Relaxed structures from a DFT study of atomic Cl adsorbed on hydroxylated α-Al2O3(0001), with 5.1 terminal OH and 5.1 bridging OH per nm²

They can include metastable forms and reference structures, such as a clean host or a free molecule. Learned potentials proposed many of the starting structures, and made any amorphous part.

A slab (Al56ClH28O98, net moment 1 μB), relaxed in r2SCAN+rVV10 with the first 56 atoms held:
183
Lattice="12.5758 0 0 -6.2879 10.891 0 0 0 29" pbc="T T F"
H 12.078 0.426 5.001
H 7.579 1.984 5.002
H 3.086 3.545 5.004
H -1.402 5.098 5.001
H 6.686 6.653 5.001
H 2.189 8.203 5
H -2.3 9.76 5
O 7.993 1.371 5.608
O 3.509 2.935 5.607
O -0.982 4.489 5.608
O 7.103 6.043 5.608
O 2.608 7.595 5.608
O -1.886 9.149 5.608
O 6.199 10.703 5.608
H 1.772 1.181 7.071
H 9.855 2.739 7.071
H 5.361 4.297 7.069
H 0.868 5.855 7.068
H -3.622 7.409 7.069
H 4.464 8.963 7.069
H -0.028 10.52 7.068
Al 7.934 1.521 7.303
Al 3.443 3.078 7.303
Al -1.048 4.633 7.303
Al 7.036 6.189 7.303
Al 2.545 7.744 7.303
Al -1.947 9.3 7.302
Al 6.138 10.855 7.303
O 1.209 1.086 7.858
O 9.293 2.642 7.858
O 4.803 4.198 7.859
O 0.311 5.755 7.858
O -4.18 7.31 7.858
O 3.904 8.866 7.857
O -0.588 10.422 7.856
O 10.981 0.625 8.012
O 3.784 1.529 8.037
O 6.489 2.181 8.012
O -0.707 3.085 8.038
O 1.997 3.737 8.011
O 7.378 4.64 8.038
O -2.493 5.293 8.012
O 2.887 6.196 8.038
O 5.591 6.848 8.012
O -1.605 7.752 8.038
O 1.1 8.405 8.012
O 6.479 9.307 8.038
O -3.392 9.96 8.012
O 1.988 10.864 8.038
Al 5.336 1.127 8.858
Al 0.845 2.683 8.858
Al 8.929 4.239 8.858
Al 4.438 5.795 8.858
Al -0.054 7.351 8.858
Al -4.545 8.906 8.858
Al 3.539 10.462 8.858
Al 2.732 0.52 9.207
Al 10.815 2.076 9.204
Al 6.323 3.634 9.207
Al 1.832 5.19 9.205
Al -2.66 6.745 9.204
Al 5.427 8.3 9.21
Al 0.935 9.856 9.203
O 4.305 0.08 10.102
O 6.745 0.548 10.127
O 9.605 0.96 10.136
O -0.189 1.635 10.099
O 2.255 2.105 10.13
O 5.113 2.521 10.138
O 7.893 3.193 10.096
O 10.336 3.656 10.113
O 0.62 4.071 10.133
O 3.406 4.749 10.1
O 5.848 5.22 10.13
O 8.703 5.635 10.131
O -1.089 6.306 10.092
O 1.358 6.779 10.12
O 4.215 7.189 10.141
O 6.999 7.86 10.104
O -3.141 8.33 10.127
O -0.275 8.749 10.135
O 2.506 9.416 10.1
O 4.949 9.884 10.13
O -4.767 10.301 10.14
Al 12.562 0.005 10.955
Al 8.068 1.561 10.955
Al 3.578 3.119 10.959
Al -0.922 4.672 10.951
Al 7.177 6.23 10.963
Al 2.676 7.785 10.956
Al -1.814 9.335 10.958
Al 5.404 1.034 11.465
Al 0.909 2.593 11.466
Al 8.991 4.137 11.457
Al 4.508 5.698 11.469
Al 0.006 7.256 11.458
Al -4.472 8.8 11.476
Al 3.603 10.37 11.463
O 8.356 0.075 12.286
O 11.216 0.492 12.29
O 1.083 0.963 12.323
O 3.868 1.631 12.284
O 6.723 2.045 12.28
O 9.175 2.499 12.286
O -0.632 3.186 12.284
O 2.24 3.602 12.288
O 4.687 4.069 12.327
O 7.459 4.755 12.271
O -2.277 5.134 12.256
O 0.213 5.607 12.254
O 2.965 6.299 12.282
O 5.825 6.723 12.29
O 8.284 7.175 12.342
O -1.529 7.879 12.26
O 1.328 8.27 12.293
O 3.771 8.74 12.32
O 6.559 9.41 12.282
O -3.16 9.834 12.293
O -0.708 10.3 12.333
Al 2.654 0.524 13.231
Al 10.729 2.089 13.207
Al 6.28 3.632 13.249
Al 1.746 5.188 13.21
Al 5.339 8.301 13.219
Al 0.858 9.859 13.229
Al -2.687 6.711 13.29
Al 6.328 10.816 13.55
Al 8.132 1.506 13.553
Al 3.65 3.034 13.555
Al -0.869 4.615 13.554
Al 7.228 6.148 13.556
Al 2.724 7.693 13.557
Al -1.749 9.25 13.555
O -1.252 6.181 14.331
O 6.984 0.437 14.422
O 9.685 1.068 14.377
O 2.485 1.985 14.406
O 5.196 2.62 14.393
O 7.8 3.122 14.448
O -2.04 3.534 14.416
O 0.691 4.182 14.369
O 6.062 5.103 14.401
O 8.743 5.73 14.432
O 1.569 6.648 14.417
O 4.276 7.3 14.387
O -2.925 8.223 14.413
O -0.201 8.83 14.414
O 5.172 9.763 14.405
O -4.705 10.413 14.39
O -0.326 1.525 14.567
O 3.27 4.625 14.569
O 6.85 7.744 14.567
O 2.362 9.3 14.552
O -2.118 10.85 14.557
Al 0.005 7.178 15.023
Al 5.529 1.074 15.137
Al 1.038 2.643 15.116
Al 4.624 5.751 15.12
Al -4.369 8.864 15.127
Al 3.724 10.407 15.123
H 7.335 3.021 15.299
H 1.773 9.191 15.315
H 11.694 1.418 15.356
Al 9.252 4.313 15.35
H 2.71 4.518 15.356
H 6.302 7.632 15.361
H -2.63 10.724 15.374
O -2.192 5.142 16.665
H -1.425 5.803 16.656
O -0.253 6.909 16.729
O 5.269 0.959 16.817
O 0.994 2.8 16.812
O 4.576 5.891 16.819
O -4.475 8.976 16.823
O 3.653 10.515 16.818
Cl 8.115 3.623 17.175
H 0.466 6.675 17.318
H 1.436 2.191 17.404
H 5.072 5.306 17.392
H -3.968 8.435 17.427
H 4.149 9.953 17.411
H 5.9 1.189 17.496
H -2.365 4.858 17.567

A slab (Al56ClH28O98, net moment 1 μB), relaxed in r2SCAN+rVV10 with the first 56 atoms held:
183
Lattice="12.5758 0 0 -6.2879 10.891 0 0 0 29" pbc="T T F"
H 12.078 0.426 5.001
H 7.579 1.984 5.002
H 3.086 3.545 5.004
H -1.402 5.098 5.001
H 6.686 6.653 5.001
H 2.189 8.203 5
H -2.3 9.76 5
O 7.993 1.371 5.608
O 3.509 2.935 5.607
O -0.982 4.489 5.608
O 7.103 6.043 5.608
O 2.608 7.595 5.608
O -1.886 9.149 5.608
O 6.199 10.703 5.608
H 1.772 1.181 7.071
H 9.855 2.739 7.071
H 5.361 4.297 7.069
H 0.868 5.855 7.068
H -3.622 7.409 7.069
H 4.464 8.963 7.069
H -0.028 10.52 7.068
Al 7.934 1.521 7.303
Al 3.443 3.078 7.303
Al -1.048 4.633 7.303
Al 7.036 6.189 7.303
Al 2.545 7.744 7.303
Al -1.947 9.3 7.302
Al 6.138 10.855 7.303
O 1.209 1.086 7.858
O 9.293 2.642 7.858
O 4.803 4.198 7.859
O 0.311 5.755 7.858
O -4.18 7.31 7.858
O 3.904 8.866 7.857
O -0.588 10.422 7.856
O 10.981 0.625 8.012
O 3.784 1.529 8.037
O 6.489 2.181 8.012
O -0.707 3.085 8.038
O 1.997 3.737 8.011
O 7.378 4.64 8.038
O -2.493 5.293 8.012
O 2.887 6.196 8.038
O 5.591 6.848 8.012
O -1.605 7.752 8.038
O 1.1 8.405 8.012
O 6.479 9.307 8.038
O -3.392 9.96 8.012
O 1.988 10.864 8.038
Al 5.336 1.127 8.858
Al 0.845 2.683 8.858
Al 8.929 4.239 8.858
Al 4.438 5.795 8.858
Al -0.054 7.351 8.858
Al -4.545 8.906 8.858
Al 3.539 10.462 8.858
Al 2.732 0.521 9.203
Al 10.817 2.076 9.204
Al 6.325 3.632 9.201
Al 1.833 5.188 9.202
Al -2.657 6.745 9.203
Al 5.426 8.3 9.202
Al 0.935 9.856 9.203
O 4.304 0.08 10.098
O 6.746 0.549 10.127
O 9.608 0.965 10.14
O -0.186 1.635 10.1
O 2.254 2.104 10.128
O 5.116 2.52 10.139
O 7.898 3.192 10.098
O 10.339 3.66 10.129
O 0.624 4.076 10.14
O 3.406 4.747 10.097
O 5.847 5.215 10.126
O 8.709 5.632 10.14
O -1.086 6.304 10.101
O 1.355 6.772 10.128
O 4.217 7.188 10.139
O 7 7.859 10.097
O -3.134 8.328 10.13
O -0.275 8.742 10.141
O 2.507 9.415 10.097
O 4.949 9.884 10.128
O -4.764 10.299 10.14
Al 7.17 6.228 10.949
Al 12.562 0.004 10.955
Al 8.069 1.561 10.954
Al 3.578 3.115 10.954
Al -0.912 4.672 10.956
Al 2.678 7.784 10.953
Al -1.812 9.341 10.957
Al 5.404 1.032 11.46
Al 0.916 2.583 11.466
Al 9 4.143 11.461
Al 4.505 5.699 11.459
Al 0.013 7.255 11.463
Al -4.475 8.812 11.462
Al 3.609 10.367 11.461
O 8.359 0.073 12.274
O 11.221 0.489 12.288
O 1.091 0.952 12.327
O 3.868 1.629 12.274
O 6.729 2.046 12.288
O 9.172 2.514 12.32
O -0.624 3.182 12.278
O 2.237 3.602 12.287
O 4.679 4.07 12.317
O 7.46 4.739 12.273
O -2.254 5.156 12.291
O 0.187 5.624 12.321
O 2.967 6.295 12.275
O 5.83 6.711 12.28
O 8.276 7.183 12.322
O -1.525 7.851 12.287
O 1.338 8.267 12.287
O 3.78 8.736 12.317
O 6.561 9.407 12.274
O -3.155 9.82 12.295
O -0.706 10.288 12.31
Al 2.667 0.512 13.242
Al 10.743 2.072 13.223
Al 6.249 3.629 13.215
Al 1.759 5.182 13.222
Al -2.731 6.739 13.227
Al 5.351 8.294 13.214
Al 0.862 9.851 13.215
Al 3.644 3.023 13.549
Al 7.238 6.132 13.543
Al 8.14 1.468 13.552
Al -0.844 4.577 13.555
Al 2.747 7.689 13.552
Al -1.742 9.253 13.558
Al 6.337 10.803 13.552
O 6.988 0.414 14.402
O 9.688 1.06 14.38
O 2.493 1.974 14.403
O 5.197 2.624 14.378
O -2.001 3.528 14.408
O 0.704 4.171 14.385
O 6.087 5.083 14.402
O 8.784 5.734 14.38
O 1.594 6.638 14.406
O 4.297 7.282 14.376
O -2.894 8.203 14.436
O -0.191 8.841 14.381
O 5.185 9.748 14.405
O -4.699 10.389 14.397
O 6.862 7.729 14.532
O -2.105 10.851 14.525
O -0.314 1.506 14.564
O 7.774 3.062 14.568
O 3.279 4.616 14.562
O -1.214 6.173 14.563
O 2.382 9.284 14.56
Al 5.532 1.069 15.09
Al 1.051 2.623 15.124
Al 9.131 4.188 15.118
Al 4.64 5.736 15.115
Al 0.149 7.294 15.118
Al -4.358 8.843 15.105
Al 3.74 10.404 15.117
H 6.315 7.619 15.328
H 1.824 9.183 15.349
H 11.713 1.399 15.358
H 7.211 2.959 15.353
H 2.728 4.508 15.355
H -1.753 6.059 15.364
H -2.592 10.712 15.386
O 5.522 1.238 16.799
O 1.004 2.744 16.821
O 9.083 4.367 16.811
O 4.581 5.886 16.809
O 0.076 7.426 16.813
O -4.686 8.684 16.828
O 3.674 10.55 16.811
Cl -3.123 10.519 17.291
H 5.905 0.586 17.387
H 1.461 2.109 17.375
H 9.497 3.761 17.424
H 4.98 5.268 17.419
H 0.498 6.819 17.418
H -4.159 8.1 17.383
H 4.079 9.936 17.421

A slab (Al56ClH28O98, net moment 1 μB), relaxed in r2SCAN+rVV10 with the first 56 atoms held:
183
Lattice="12.5758 0 0 -6.2879 10.891 0 0 0 29" pbc="T T F"
H 12.078 0.426 5.001
H 7.579 1.984 5.002
H 3.086 3.545 5.004
H -1.402 5.098 5.001
H 6.686 6.653 5.001
H 2.189 8.203 5
H -2.3 9.76 5
O 7.993 1.371 5.608
O 3.509 2.935 5.607
O -0.982 4.489 5.608
O 7.103 6.043 5.608
O 2.608 7.595 5.608
O -1.886 9.149 5.608
O 6.199 10.703 5.608
H 1.772 1.181 7.071
H 9.855 2.739 7.071
H 5.361 4.297 7.069
H 0.868 5.855 7.068
H -3.622 7.409 7.069
H 4.464 8.963 7.069
H -0.028 10.52 7.068
Al 7.934 1.521 7.303
Al 3.443 3.078 7.303
Al -1.048 4.633 7.303
Al 7.036 6.189 7.303
Al 2.545 7.744 7.303
Al -1.947 9.3 7.302
Al 6.138 10.855 7.303
O 1.209 1.086 7.858
O 9.293 2.642 7.858
O 4.803 4.198 7.859
O 0.311 5.755 7.858
O -4.18 7.31 7.858
O 3.904 8.866 7.857
O -0.588 10.422 7.856
O 10.981 0.625 8.012
O 3.784 1.529 8.037
O 6.489 2.181 8.012
O -0.707 3.085 8.038
O 1.997 3.737 8.011
O 7.378 4.64 8.038
O -2.493 5.293 8.012
O 2.887 6.196 8.038
O 5.591 6.848 8.012
O -1.605 7.752 8.038
O 1.1 8.405 8.012
O 6.479 9.307 8.038
O -3.392 9.96 8.012
O 1.988 10.864 8.038
Al 5.336 1.127 8.858
Al 0.845 2.683 8.858
Al 8.929 4.239 8.858
Al 4.438 5.795 8.858
Al -0.054 7.351 8.858
Al -4.545 8.906 8.858
Al 3.539 10.462 8.858
Al 2.732 0.52 9.201
Al 10.816 2.076 9.203
Al 6.326 3.633 9.203
Al 1.833 5.189 9.201
Al -2.658 6.744 9.202
Al 5.427 8.3 9.203
Al 0.937 9.855 9.203
O 4.305 0.08 10.096
O 6.747 0.548 10.128
O 9.607 0.964 10.141
O -0.188 1.635 10.097
O 2.253 2.103 10.125
O 5.116 2.52 10.139
O 7.897 3.192 10.1
O 10.338 3.66 10.129
O 0.623 4.076 10.139
O 3.407 4.747 10.096
O 5.849 5.216 10.13
O 8.708 5.63 10.141
O -1.086 6.303 10.098
O 1.356 6.772 10.128
O 4.219 7.188 10.14
O 6.998 7.859 10.098
O -3.136 8.328 10.126
O -0.274 8.744 10.14
O 2.509 9.414 10.1
O 4.949 9.883 10.13
O -4.766 10.299 10.139
Al 3.576 3.116 10.948
Al 12.56 0.003 10.953
Al 8.07 1.56 10.955
Al -0.915 4.673 10.955
Al 7.171 6.229 10.957
Al 2.681 7.782 10.956
Al -1.813 9.34 10.952
Al 5.407 1.031 11.46
Al 0.911 2.588 11.458
Al 8.997 4.143 11.464
Al 4.509 5.7 11.461
Al 0.016 7.257 11.461
Al -4.478 8.81 11.46
Al 3.611 10.361 11.467
O 8.36 0.07 12.281
O 11.219 0.49 12.289
O 1.085 0.959 12.316
O 3.867 1.627 12.272
O 6.728 2.043 12.289
O 9.171 2.512 12.321
O -0.626 3.185 12.276
O 2.237 3.599 12.278
O 4.684 4.069 12.32
O 7.458 4.738 12.286
O -2.254 5.157 12.29
O 0.186 5.625 12.317
O 2.97 6.296 12.273
O 5.828 6.707 12.296
O 8.277 7.175 12.309
O -1.524 7.851 12.274
O 1.341 8.27 12.287
O 3.788 8.732 12.331
O 6.562 9.408 12.276
O -3.154 9.824 12.286
O -0.71 10.293 12.317
Al 2.657 0.517 13.214
Al 10.741 2.074 13.221
Al 6.253 3.626 13.227
Al 1.759 5.183 13.21
Al -2.733 6.741 13.216
Al 5.365 8.289 13.248
Al 0.86 9.851 13.222
Al 3.645 3.021 13.541
Al -1.742 9.245 13.549
Al 6.337 10.804 13.547
Al 8.139 1.464 13.555
Al -0.847 4.582 13.556
Al 7.244 6.138 13.558
Al 2.746 7.69 13.552
O 6.982 0.418 14.411
O 9.688 1.06 14.387
O 2.495 1.972 14.401
O 5.19 2.622 14.382
O -1.997 3.527 14.408
O 0.704 4.171 14.375
O 6.088 5.09 14.435
O 8.795 5.727 14.383
O 1.591 6.634 14.397
O 4.283 7.277 14.405
O -2.896 8.196 14.404
O -0.195 8.84 14.374
O 5.19 9.754 14.409
O -4.688 10.406 14.377
O 3.268 4.62 14.524
O 6.88 7.735 14.52
O -0.313 1.508 14.564
O 7.765 3.063 14.55
O -1.207 6.178 14.575
O 2.379 9.282 14.569
O -2.109 10.84 14.554
Al 5.532 1.073 15.115
Al 1.05 2.627 15.111
Al 9.13 4.177 15.12
Al 4.626 5.729 15.109
Al 0.156 7.3 15.12
Al -4.352 8.847 15.089
Al 3.742 10.401 15.123
H 2.718 4.517 15.319
H -2.654 10.724 15.35
H 11.703 1.406 15.351
H 7.239 2.951 15.36
H -1.787 6.096 15.351
H 6.417 7.563 15.39
H 1.83 9.17 15.364
O 5.433 1.221 16.809
O 0.996 2.756 16.809
O 9.015 4.247 16.813
O 4.269 5.542 16.825
O 0.169 7.501 16.808
O -4.303 8.905 16.805
O 3.707 10.525 16.821
Cl 5.958 7.265 17.285
H -4.847 9.496 17.326
H 5.835 0.606 17.422
H 1.52 2.235 17.413
H 9.458 3.655 17.418
H 4.78 4.93 17.366
H 0.546 6.881 17.43
H 4.081 9.848 17.386

A slab (Al56ClH28O98, net moment 1 μB), relaxed in r2SCAN+rVV10 with the first 56 atoms held:
183
Lattice="12.5758 0 0 -6.2879 10.891 0 0 0 29" pbc="T T F"
H 12.078 0.426 5.001
H 7.579 1.984 5.002
H 3.086 3.545 5.004
H -1.402 5.098 5.001
H 6.686 6.653 5.001
H 2.189 8.203 5
H -2.3 9.76 5
O 7.993 1.371 5.608
O 3.509 2.935 5.607
O -0.982 4.489 5.608
O 7.103 6.043 5.608
O 2.608 7.595 5.608
O -1.886 9.149 5.608
O 6.199 10.703 5.608
H 1.772 1.181 7.071
H 9.855 2.739 7.071
H 5.361 4.297 7.069
H 0.868 5.855 7.068
H -3.622 7.409 7.069
H 4.464 8.963 7.069
H -0.028 10.52 7.068
Al 7.934 1.521 7.303
Al 3.443 3.078 7.303
Al -1.048 4.633 7.303
Al 7.036 6.189 7.303
Al 2.545 7.744 7.303
Al -1.947 9.3 7.302
Al 6.138 10.855 7.303
O 1.209 1.086 7.858
O 9.293 2.642 7.858
O 4.803 4.198 7.859
O 0.311 5.755 7.858
O -4.18 7.31 7.858
O 3.904 8.866 7.857
O -0.588 10.422 7.856
O 10.981 0.625 8.012
O 3.784 1.529 8.037
O 6.489 2.181 8.012
O -0.707 3.085 8.038
O 1.997 3.737 8.011
O 7.378 4.64 8.038
O -2.493 5.293 8.012
O 2.887 6.196 8.038
O 5.591 6.848 8.012
O -1.605 7.752 8.038
O 1.1 8.405 8.012
O 6.479 9.307 8.038
O -3.392 9.96 8.012
O 1.988 10.864 8.038
Al 5.336 1.127 8.858
Al 0.845 2.683 8.858
Al 8.929 4.239 8.858
Al 4.438 5.795 8.858
Al -0.054 7.351 8.858
Al -4.545 8.906 8.858
Al 3.539 10.462 8.858
Al 2.732 0.52 9.201
Al 10.816 2.076 9.203
Al 6.326 3.633 9.203
Al 1.833 5.189 9.201
Al -2.658 6.744 9.203
Al 5.427 8.3 9.203
Al 0.937 9.856 9.203
O 4.305 0.08 10.097
O 6.746 0.549 10.129
O 9.607 0.964 10.141
O -0.187 1.635 10.097
O 2.254 2.104 10.125
O 5.116 2.521 10.14
O 7.896 3.192 10.101
O 10.338 3.659 10.128
O 0.623 4.076 10.139
O 3.407 4.747 10.097
O 5.849 5.216 10.13
O 8.708 5.63 10.141
O -1.086 6.303 10.097
O 1.356 6.772 10.128
O 4.218 7.187 10.14
O 6.998 7.859 10.098
O -3.135 8.328 10.127
O -0.273 8.744 10.14
O 2.509 9.414 10.1
O 4.949 9.883 10.129
O -4.765 10.299 10.139
Al 3.577 3.117 10.949
Al 12.56 0.003 10.954
Al 8.071 1.56 10.956
Al -0.915 4.672 10.953
Al 7.171 6.229 10.957
Al 2.681 7.783 10.956
Al -1.812 9.34 10.953
Al 5.407 1.032 11.461
Al 0.912 2.587 11.459
Al 8.996 4.143 11.463
Al 4.508 5.7 11.462
Al 0.017 7.255 11.46
Al -4.476 8.81 11.46
Al 3.611 10.362 11.466
O 8.359 0.07 12.279
O 11.22 0.49 12.288
O 1.086 0.958 12.317
O 3.868 1.627 12.273
O 6.729 2.045 12.291
O 9.17 2.512 12.321
O -0.626 3.183 12.275
O 2.237 3.599 12.28
O 4.683 4.071 12.322
O 7.457 4.738 12.287
O -2.254 5.155 12.287
O 0.188 5.624 12.317
O 2.968 6.296 12.274
O 5.828 6.708 12.296
O 8.277 7.176 12.31
O -1.521 7.852 12.274
O 1.34 8.269 12.288
O 3.786 8.732 12.327
O 6.563 9.409 12.274
O -3.152 9.825 12.288
O -0.709 10.293 12.32
Al 2.656 0.517 13.215
Al 10.742 2.071 13.222
Al 6.252 3.628 13.227
Al 1.759 5.182 13.214
Al -2.731 6.738 13.215
Al 5.363 8.291 13.243
Al 0.862 9.852 13.222
Al 3.645 3.02 13.543
Al -6.237 10.803 13.549
Al 8.139 1.465 13.555
Al -0.845 4.577 13.552
Al 7.241 6.141 13.559
Al 2.745 7.692 13.552
Al -1.74 9.247 13.552
O 6.982 0.417 14.409
O 9.687 1.059 14.385
O 2.493 1.972 14.402
O 5.191 2.623 14.381
O -1.998 3.526 14.405
O 0.704 4.171 14.376
O 6.088 5.092 14.437
O 8.792 5.73 14.381
O 1.593 6.637 14.405
O 4.284 7.278 14.398
O -2.892 8.194 14.402
O -0.192 8.84 14.38
O 5.188 9.753 14.403
O -4.685 10.403 14.379
O 3.268 4.618 14.531
O 6.878 7.739 14.523
O -0.313 1.505 14.562
O 7.769 3.062 14.564
O -1.211 6.172 14.559
O 2.381 9.285 14.564
O -2.107 10.841 14.566
Al 5.537 1.076 15.118
Al 1.047 2.625 15.115
Al 9.133 4.183 15.119
Al 4.625 5.732 15.107
Al 0.147 7.292 15.117
Al -4.348 8.846 15.089
Al 3.746 10.402 15.124
H 2.723 4.508 15.328
H -1.767 6.071 15.35
H 11.71 1.398 15.354
H 7.229 2.949 15.364
H 6.394 7.598 15.388
H 1.83 9.18 15.358
H -2.669 10.738 15.352
O 5.484 1.25 16.812
O 0.987 2.776 16.809
O 9.065 4.315 16.813
O 4.289 5.578 16.827
O 0.077 7.435 16.811
O -4.359 9.008 16.8
O 3.699 10.52 16.821
Cl 5.882 7.399 17.288
H 5.897 0.644 17.426
H 1.383 2.157 17.421
H 9.49 3.708 17.417
H 4.807 4.987 17.383
H 0.484 6.822 17.421
H -3.953 8.364 17.382
H 4.153 9.884 17.375
